Relaxed crystal structures

Mg5HgO6 (C2/m), relaxed in r2SCAN:
{"group": "C2/m", "cell": {"a": 5.342, "b": 9.192, "c": 5.322, "beta": 110.24}, "sites": [["Mg", "2a", 0, 0, 0], ["Mg", "4g", 0, 0.3348, 0], ["Mg", "4h", 0, 0.1678, 0.5], ["Hg", "2d", 0, 0.5, 0.5], ["O", "4i", 0.2315, 0, 0.7733], ["O", "8j", 0.2323, 0.1801, 0.242]]}
